Relaxed structures: I4/mmm Ca2ZnN2(001) on Pm-3m CsPbF3(100)

2 cells of Ca2ZnN2(001) on 1 of CsPbF3(100), with [110] along [010]; the film is strained by −4.7% and −4.7% in the plane and +1.9% along its normal. The learned potential PET-MAD placed the film on the substrate, for up to three pairs of terminations. DFT then relaxed up to 6 Å on each side of the interface, with the rest of the substrate held and the rest of the film rigid, and the same atoms of each slab alone.

The interface (16 Ca, 4 Cs, 12 F, 16 N, 4 Pb and 8 Zn atoms), relaxed in r2SCAN+rVV10:
60
Lattice="4.8015 0 0 0 4.8015 0 0 0 56" pbc="T T F"
F 2.376 2.401 6.634
Cs 0.022 0.003 6.798
F 2.346 0.023 8.825
F 0.057 2.371 8.82
Pb 2.434 2.416 8.933
Cs 0 0 11.474
F 2.401 2.401 11.474
F 2.401 0 13.875
F 0 2.401 13.875
Pb 2.401 2.401 13.875
Cs 0 0 16.275
F 2.401 2.401 16.275
F 2.401 0 18.676
F 0 2.401 18.676
Pb 2.401 2.401 18.676
Cs 0.142 0.001 21.045
F 2.017 2.402 21.043
Pb 2.677 2.408 23.528
F 2.485 0.007 23.662
F 0.354 2.418 23.697
Ca 2.615 0.009 25.938
Ca 0.239 2.411 25.952
N 2.64 2.409 25.973
N 0.223 0.009 26.479
Zn 2.634 2.41 27.872
Zn 0.221 0.01 28.262
N 2.627 2.41 29.69
N 0.225 0.01 30.09
Ca 2.625 0.01 30.162
Ca 0.226 2.41 30.162
Ca 0.225 0.01 32.413
Ca 2.626 2.411 32.413
N 2.626 0.01 32.661
N 0.225 2.41 32.661
Zn 2.625 0.009 34.486
Zn 0.225 2.41 34.486
N 2.627 0.01 36.312
N 0.226 2.411 36.312
Ca 0.225 0.01 36.556
Ca 2.626 2.411 36.556
Ca 2.626 0.01 38.797
Ca 0.225 2.411 38.797
N 0.225 0.01 39.045
N 2.626 2.41 39.045
Zn 0.225 0.009 40.87
Zn 2.625 2.41 40.87
N 0.226 0.01 42.696
N 2.627 2.411 42.696
Ca 2.626 0.01 42.94
Ca 0.225 2.411 42.94
Ca 0.225 0.009 45.155
Ca 2.626 2.41 45.155
N 2.626 0.008 45.391
N 0.225 2.409 45.391
Zn 2.626 0.012 47.21
Zn 0.226 2.413 47.21
N 2.627 0.014 49.034
N 0.226 2.415 49.034
Ca 0.228 0.015 49.344
Ca 2.629 2.416 49.344

The strained slab of I4/mmm Ca2ZnN2(001) alone (16 Ca, 16 N and 8 Zn atoms), relaxed in r2SCAN+rVV10:
40
Lattice="4.8015 0 0 0 4.8015 0 0 0 38.4" pbc="T T F"
Ca 2.618 0.019 7.541
Ca 0.217 2.42 7.541
N 0.217 0.019 7.819
N 2.618 2.42 7.823
Zn 0.216 0.016 9.646
Zn 2.617 2.417 9.649
N 0.215 0.013 11.469
N 2.616 2.414 11.472
Ca 2.616 0.013 11.721
Ca 0.215 2.414 11.722
Ca 0.215 0.013 13.935
Ca 2.616 2.414 13.935
N 2.616 0.013 14.184
N 0.215 2.414 14.184
Zn 2.615 0.013 16.009
Zn 0.215 2.413 16.009
N 2.617 0.014 17.834
N 0.216 2.414 17.834
Ca 0.215 0.013 18.078
Ca 2.616 2.414 18.078
Ca 2.616 0.013 20.319
Ca 0.215 2.414 20.319
N 0.215 0.013 20.568
N 2.616 2.414 20.568
Zn 0.215 0.013 22.393
Zn 2.615 2.413 22.393
N 0.216 0.014 24.218
N 2.617 2.414 24.218
Ca 2.616 0.013 24.462
Ca 0.215 2.414 24.462
Ca 0.215 0.012 26.678
Ca 2.616 2.413 26.678
N 2.616 0.011 26.914
N 0.215 2.412 26.914
Zn 2.616 0.015 28.733
Zn 0.216 2.416 28.733
N 2.617 0.018 30.556
N 0.216 2.418 30.556
Ca 0.218 0.018 30.867
Ca 2.619 2.419 30.867

The interface (16 Ca, 4 Cs, 12 F, 16 N, 4 Pb and 8 Zn atoms), relaxed in r2SCAN+rVV10:
60
Lattice="4.8015 0 0 0 4.8015 0 0 0 56" pbc="T T F"
Pb 2.391 2.399 6.755
F 2.389 0.003 7.164
F 4.801 2.4 7.164
F 2.397 2.399 8.962
Cs 4.796 4.801 9.103
F 2.401 0 11.453
F 0 2.401 11.453
Pb 2.401 2.401 11.453
Cs 0 0 13.854
F 2.401 2.401 13.854
F 2.401 0 16.254
F 0 2.401 16.254
Pb 2.401 2.401 16.254
Cs 0 0 18.655
F 2.401 2.401 18.655
F 0.161 2.402 20.61
F 2.187 4.8 20.862
Pb 2.387 2.4 21.007
Cs 4.759 4.799 22.97
F 1.471 2.4 23.348
Ca 1.254 2.404 25.701
N 1.189 0.003 26.083
Ca 3.587 0.004 26.114
N 3.633 2.404 26.236
Zn 1.193 0.003 27.927
Zn 3.627 2.404 28.049
N 1.204 0.003 29.752
N 3.607 2.404 29.875
Ca 1.207 2.404 30.045
Ca 3.604 0.004 30.083
Ca 1.205 0.003 32.287
Ca 3.605 2.404 32.287
N 3.606 0.003 32.535
N 1.205 2.404 32.535
Zn 3.605 0.003 34.36
Zn 1.204 2.404 34.36
N 3.606 0.004 36.185
N 1.206 2.405 36.185
Ca 1.205 0.004 36.429
Ca 3.606 2.405 36.429
Ca 3.605 0.003 38.67
Ca 1.205 2.404 38.67
N 1.205 0.003 38.919
N 3.606 2.404 38.919
Zn 1.204 0.003 40.744
Zn 3.605 2.404 40.744
N 1.206 0.004 42.569
N 3.606 2.405 42.569
Ca 3.606 0.004 42.813
Ca 1.205 2.405 42.813
Ca 1.205 0.003 45.029
Ca 3.606 2.403 45.029
N 3.606 0.001 45.265
N 1.205 2.402 45.265
Zn 3.606 0.006 47.084
Zn 1.205 2.406 47.084
N 3.607 0.008 48.907
N 1.206 2.409 48.907
Ca 1.208 0.009 49.218
Ca 3.608 2.409 49.218
